Relaxed surfaces of Fr2O (Fd-3m)

Miller indices refer to the conventional cell with roughly a = 11.8 Å. A slab's termination, or an adsorbate's site, needn't be the most stable one. Unless it was free, the lattice is the bulk crystal's, which may come from another functional.

A (100) slab (16 Fr and 8 O atoms), relaxed in r2SCAN+rVV10:
24
Lattice="8.3573 0 0 0 8.3573 0 0 0 25.6958" pbc="T T F"
Fr 0.197 0 8.171
Fr 3.981 0 8.171
Fr 0.184 4.179 8.451
Fr 3.995 4.179 8.451
O 2.089 1.94 8.627
O 2.089 6.417 8.627
Fr 2.089 2.19 11.413
Fr 6.268 2.194 11.406
O 4.211 4.179 11.376
O 8.325 4.179 11.376
Fr 2.089 6.167 11.413
Fr 6.268 6.164 11.406
Fr 4.28 0 14.283
Fr 8.256 0 14.283
O 6.268 2.121 14.32
Fr 4.283 4.179 14.29
Fr 8.253 4.179 14.29
O 6.268 6.236 14.32
O 0.149 0 17.069
O 4.03 0 17.069
Fr 6.268 1.906 17.245
Fr 6.268 6.452 17.245
Fr 2.089 1.892 17.525
Fr 2.089 6.465 17.525

A (100) slab (16 Fr and 8 O atoms), relaxed in r2SCAN+rVV10:
24
Lattice="8.3573 0 0 0 8.3573 0 0 0 28.519" pbc="T T F"
Fr 0.087 0.139 8.323
Fr 4.091 0.139 8.323
O 6.268 1.37 8.689
Fr 6.268 6.577 11.058
Fr 6.268 2.101 11.19
O 0.033 8.322 11.284
O 4.145 8.322 11.284
Fr 2.089 2.023 11.369
Fr 2.089 6.328 11.367
Fr 0.094 0.06 14.172
Fr 4.085 0.06 14.172
O 2.089 2.154 14.231
Fr 0.094 4.239 14.347
Fr 4.085 4.239 14.347
O 2.089 6.333 14.288
Fr 2.089 6.202 17.15
Fr 2.089 2.15 17.152
O 0.033 4.144 17.235
O 4.145 4.144 17.235
Fr 6.268 6.279 17.329
Fr 6.268 2.398 17.461
O 6.268 5.548 19.83
Fr 0.087 4.317 20.196
Fr 4.091 4.317 20.196

A (311) slab (24 Fr and 12 O atoms), relaxed in r2SCAN+rVV10 with the first 15 atoms held:
36
Lattice="8.3573 0 0 -4.1786 13.859 0 0 0 27.3907" pbc="T T F"
Fr 0.093 8.847 11.914
Fr 4.086 8.847 11.914
Fr 2.089 2.002 11.953
Fr 6.268 1.946 12.072
O 0 3.78 12.864
O 4.179 3.78 12.864
O 2.089 10.709 12.864
Fr 2.089 5.613 13.656
Fr 6.268 5.557 13.775
Fr 0.093 12.571 13.814
Fr 4.086 12.571 13.814
O 6.268 0.63 14.646
Fr -0.093 2.548 15.477
Fr 4.272 2.548 15.477
Fr 2.089 9.561 15.517
Fr 2.056 1.782 7.457
Fr -2.087 8.505 8.223
Fr 2.089 8.373 8.467
O 2.083 3.247 9.421
O -0.151 10.069 9.391
O 4.332 10.07 9.39
Fr -2.089 11.954 9.785
Fr 2.095 11.84 10.135
Fr 0.072 5.045 10.221
Fr 4.099 5.042 10.22
O 2.084 6.961 11.049
Fr -2.129 9.492 15.505
O 4.138 11.429 16.316
O 6.351 4.453 16.356
O -0.154 11.347 16.49
Fr 2.027 13.15 17.264
Fr -2.27 12.948 17.398
Fr 0.149 5.74 17.568
Fr 4.71 6.296 17.574
O -1.426 7.849 17.672
Fr -0.192 9.83 18.918

A (110) slab (24 Fr and 12 O atoms), relaxed in r2SCAN+rVV10:
36
Lattice="8.3573 0 0 0 11.819 0 0 0 29.2359" pbc="T T F"
Fr 4.521 3.316 8.226
Fr 3.836 8.503 8.226
O 4.179 5.909 8.956
Fr 6.263 0.169 10.424
Fr 2.094 11.65 10.424
O 6.079 3.066 10.519
Fr 6.342 5.79 10.509
Fr 2.015 6.028 10.509
O 2.278 8.753 10.519
O 0 0 12.451
O 4.179 0 12.479
Fr 8.223 2.867 12.48
Fr 0.134 8.952 12.48
Fr 4.171 2.873 12.563
Fr 4.187 8.946 12.563
Fr 6.277 0.078 14.463
Fr 2.08 11.741 14.463
O 6.245 2.955 14.618
O 2.113 8.864 14.618
Fr 6.277 5.831 14.773
Fr 2.08 5.988 14.773
Fr 4.171 3.037 16.673
Fr 4.187 8.782 16.673
Fr 8.223 3.042 16.756
O 0 5.909 16.785
O 4.179 5.909 16.757
Fr 0.134 8.776 16.756
Fr 6.342 0.119 18.727
O 6.079 2.844 18.717
O 2.278 8.975 18.717
Fr 2.015 11.7 18.727
Fr 6.263 5.741 18.812
Fr 2.094 6.078 18.812
O 4.179 0 20.28
Fr 4.521 2.593 21.01
Fr 3.836 9.226 21.01

A (210) slab (32 Fr and 16 O atoms), relaxed in r2SCAN+rVV10 with the first 22 atoms held:
48
Lattice="11.819 0 0 -5.9095 13.214 0 0 0 26.1263" pbc="T T F"
O 2.955 2.643 11.081
Fr -2.889 9.162 11.11
O 0 9.25 11.081
Fr 2.889 9.338 11.052
Fr 0.066 2.672 11.169
Fr 0.066 11.863 12.314
Fr 2.889 5.197 12.432
O 0 5.286 12.402
Fr 8.93 5.374 12.373
O 2.955 11.893 12.402
Fr 5.844 11.922 12.491
Fr -0.066 7.899 13.636
O 0 1.321 13.724
Fr 2.889 1.41 13.694
O -2.955 7.928 13.724
Fr 8.93 1.233 13.753
Fr 5.975 7.958 13.812
Fr 0.066 3.935 14.957
O 2.955 3.964 15.045
O 5.909 10.571 15.045
Fr 3.021 10.659 15.016
Fr -3.021 10.483 15.075
Fr 4.827 10.496 7.068
Fr 8.394 4.274 8.38
Fr 0.102 10.639 8.443
Fr 3.275 3.993 8.538
O 2.919 10.713 8.599
O 5.785 4.564 9.097
Fr 6.12 7.154 9.41
Fr 3.129 0.142 9.671
Fr 8.665 0.028 9.781
O 8.78 6.595 9.829
Fr -0.143 6.685 9.782
O -0.162 13.192 9.906
Fr 5.865 2.613 11.125
Fr 5.865 3.994 15.001
O 5.748 6.629 16.22
O 8.78 0.012 16.297
Fr 8.665 6.579 16.345
Fr 5.767 13.136 16.344
Fr 3.129 6.465 16.456
Fr 0.21 12.667 16.716
O 5.785 2.043 17.029
O -2.991 9.108 17.527
Fr 3.275 2.614 17.589
Fr 8.394 2.333 17.747
Fr 6.011 9.182 17.683
Fr -1.082 9.325 19.058

A (111) slab (32 Fr and 16 O atoms), relaxed in r2SCAN+rVV10 with the first 18 atoms held:
48
Lattice="8.3573 0 0 0 14.4752 0 0 0 30.3474" pbc="T T F"
Fr 4.272 2.466 13.43
Fr 8.264 2.466 13.43
Fr 6.268 5.924 13.43
Fr 2.089 6.031 13.354
Fr 0.093 9.704 13.43
Fr 4.086 9.704 13.43
Fr 2.089 13.162 13.43
Fr 6.268 13.269 13.354
O 6.268 3.619 15.174
O 2.089 10.856 15.174
Fr 6.268 1.314 16.918
Fr 4.272 4.771 16.918
Fr 8.264 4.771 16.918
Fr 2.089 8.551 16.918
Fr 0.093 12.009 16.918
Fr 4.086 12.009 16.918
Fr 2.089 1.206 16.994
Fr 6.268 8.444 16.994
O 2.089 5.97 9.097
Fr 4.225 0.008 10.105
Fr 8.311 0.008 10.105
Fr 2.089 3.649 10.086
Fr 6.268 3.701 10.136
Fr 0.061 7.176 10.106
Fr 4.118 7.176 10.106
Fr 2.089 10.782 10.111
Fr 6.268 10.897 10.172
O 6.268 1.04 11.583
O 4.244 12.161 11.614
O 8.292 12.161 11.614
O 4.241 4.723 11.901
O 8.295 4.723 11.901
O 2.089 8.607 11.885
O 0.062 9.752 18.446
O 4.117 9.752 18.446
O 6.268 5.868 18.463
O 0.066 2.314 18.733
O 4.113 2.314 18.733
O 2.089 13.436 18.765
Fr 2.089 3.578 20.175
Fr 6.268 3.693 20.236
Fr 4.24 7.299 20.241
Fr 8.296 7.299 20.241
Fr 2.089 10.774 20.212
Fr 0.047 14.467 20.242
Fr 4.132 14.467 20.242
Fr 6.268 10.826 20.261
O 6.268 8.506 21.25

A (210) slab (32 Fr and 16 O atoms), relaxed in r2SCAN+rVV10 with the first 24 atoms held:
48
Lattice="11.819 0 0 -5.9095 13.214 0 0 0 28.5926" pbc="T T F"
Fr 5.975 6.578 12.226
O 5.909 0 12.314
Fr 3.021 0.088 12.285
O -2.955 6.607 12.314
Fr 2.889 13.126 12.344
Fr -0.066 6.636 12.402
Fr 5.844 2.613 13.547
O 2.955 2.643 13.636
O 0 9.25 13.636
Fr 2.889 9.338 13.606
Fr 0.066 2.672 13.724
Fr -2.889 9.162 13.665
Fr 8.93 5.374 14.928
Fr 0.066 11.863 14.869
Fr 2.889 5.197 14.986
O 0 5.286 14.957
O 2.955 11.893 14.957
Fr 5.844 11.922 15.045
Fr 2.889 1.41 16.249
Fr -0.066 7.899 16.19
Fr 8.93 1.233 16.308
O 0 1.321 16.278
O -2.955 7.928 16.278
Fr 5.975 7.958 16.367
Fr 5.685 5.49 8.367
O 8.185 5.518 8.907
Fr 2.916 8.353 9.382
Fr -3.2 7.971 9.596
Fr 6.176 1.418 9.738
O 5.518 8.098 10.002
Fr 5.664 10.673 10.64
Fr 8.834 4.118 10.916
O 5.527 3.688 11.009
Fr 0.067 10.603 11.045
Fr 2.926 4.044 11.129
O 2.932 10.558 11.111
Fr 0.067 3.932 17.548
O 2.932 3.978 17.482
Fr 2.926 10.491 17.464
O 5.527 10.847 17.583
Fr -2.985 10.417 17.676
Fr 5.664 3.862 17.953
O 5.518 6.437 18.59
Fr -5.643 13.118 18.855
Fr 8.619 6.564 18.996
Fr 2.916 6.182 19.211
O -3.634 9.017 19.685
Fr 5.685 9.045 20.226

A (311) slab (48 Fr and 24 O atoms), relaxed in r2SCAN+rVV10 with the first 26 atoms held:
72
Lattice="14.4752 0 0 4.8251 16.0029 0 0 0 27.3907" pbc="T T F"
O 15.681 6.183 11.914
O 18.094 14.184 11.914
Fr 2.466 3.718 12.745
Fr 3.619 7.541 12.745
Fr 4.879 11.719 12.745
Fr 6.031 15.542 12.745
Fr 10.964 7.605 12.785
Fr 13.376 15.607 12.785
Fr 9.704 3.621 12.904
Fr 12.116 11.622 12.904
O 10.856 1.091 13.695
O 4.825 5.092 13.695
O 12.063 5.092 13.695
O 13.269 9.093 13.695
O 7.238 13.093 13.695
O 14.475 13.093 13.695
Fr 14.422 6.563 14.487
Fr 16.834 14.564 14.487
Fr 6.031 2.643 14.646
Fr 13.162 2.578 14.606
Fr 7.184 6.466 14.646
Fr 8.444 10.645 14.646
Fr 15.574 10.58 14.606
Fr 9.596 14.467 14.646
O 8.444 4.001 15.477
O 10.856 12.002 15.477
Fr 3.513 1.113 8.226
O 6.223 0.322 9.118
Fr 8.481 1.61 9.099
Fr 10.027 5.665 9.086
Fr 3.889 9.767 9.07
Fr 11.206 9.751 9.056
Fr 12.166 13.984 9.106
Fr 2.709 5.62 9.246
Fr 5.132 13.86 9.289
O 11.727 7.394 9.983
O 4.852 7.459 10.231
O 5.973 11.087 10.226
O 14.385 15.285 10.206
O 3.775 3.289 10.327
O 7.39 15.185 10.322
Fr 7.202 8.726 10.582
Fr 12.03 0.613 11.013
Fr 5.994 4.723 11.007
Fr 8.403 12.75 10.989
Fr 15.719 12.886 10.968
Fr 13.386 4.794 11.111
Fr 14.484 8.544 11.054
Fr 4.766 0.749 11.422
Fr 2.472 1.433 15.969
Fr 12.054 9.641 16.336
Fr 13.152 13.391 16.28
Fr 9.683 1.57 16.378
Fr 10.818 5.3 16.423
Fr 3.66 5.435 16.402
Fr 6.069 13.462 16.384
Fr 4.861 9.459 16.809
O 4.673 3 17.068
O 8.287 14.896 17.064
O 12.153 2.9 17.185
O 6.089 7.098 17.165
O 7.21 10.727 17.16
O 14.811 10.791 17.408
Fr 6.931 4.325 18.102
Fr 9.354 12.565 18.145
Fr 13.231 0.572 18.291
O 1.015 1.86 18.273
Fr 14.371 4.201 18.285
Fr 8.173 8.419 18.321
Fr 15.331 8.434 18.334
Fr 16.511 12.52 18.305
Fr 3.725 1.07 19.165

A (100) slab (24 Fr and 12 O atoms), relaxed in r2SCAN+rVV10 with the first 12 atoms held:
36
Lattice="8.3573 0 0 0 8.3573 0 0 0 31.6052" pbc="T T F"
O 6.268 2.089 14.325
Fr 4.272 4.179 14.259
Fr 8.264 4.179 14.259
O 6.268 6.268 14.325
Fr 4.272 0 14.391
Fr 8.264 0 14.391
Fr 6.268 1.996 17.214
Fr 6.268 6.361 17.214
O 0 0 17.28
O 4.179 0 17.28
Fr 2.089 1.996 17.346
Fr 2.089 6.361 17.346
Fr 0.195 0 8.171
Fr 3.983 0 8.171
Fr 0.185 4.179 8.442
Fr 3.994 4.179 8.442
O 2.089 1.939 8.624
O 2.089 6.418 8.624
Fr 2.089 2.184 11.411
Fr 6.268 2.182 11.414
O 4.21 4.179 11.364
O 8.325 4.179 11.364
Fr 2.089 6.173 11.411
Fr 6.268 6.175 11.414
Fr 0.093 0 20.191
Fr 4.086 0 20.191
O 2.089 2.057 20.241
Fr 0.095 4.179 20.194
Fr 4.084 4.179 20.194
O 2.089 6.3 20.241
O 4.329 4.179 22.981
O 8.207 4.179 22.981
Fr 2.089 2.274 23.164
Fr 2.089 6.083 23.164
Fr 6.268 2.285 23.435
Fr 6.268 6.073 23.435
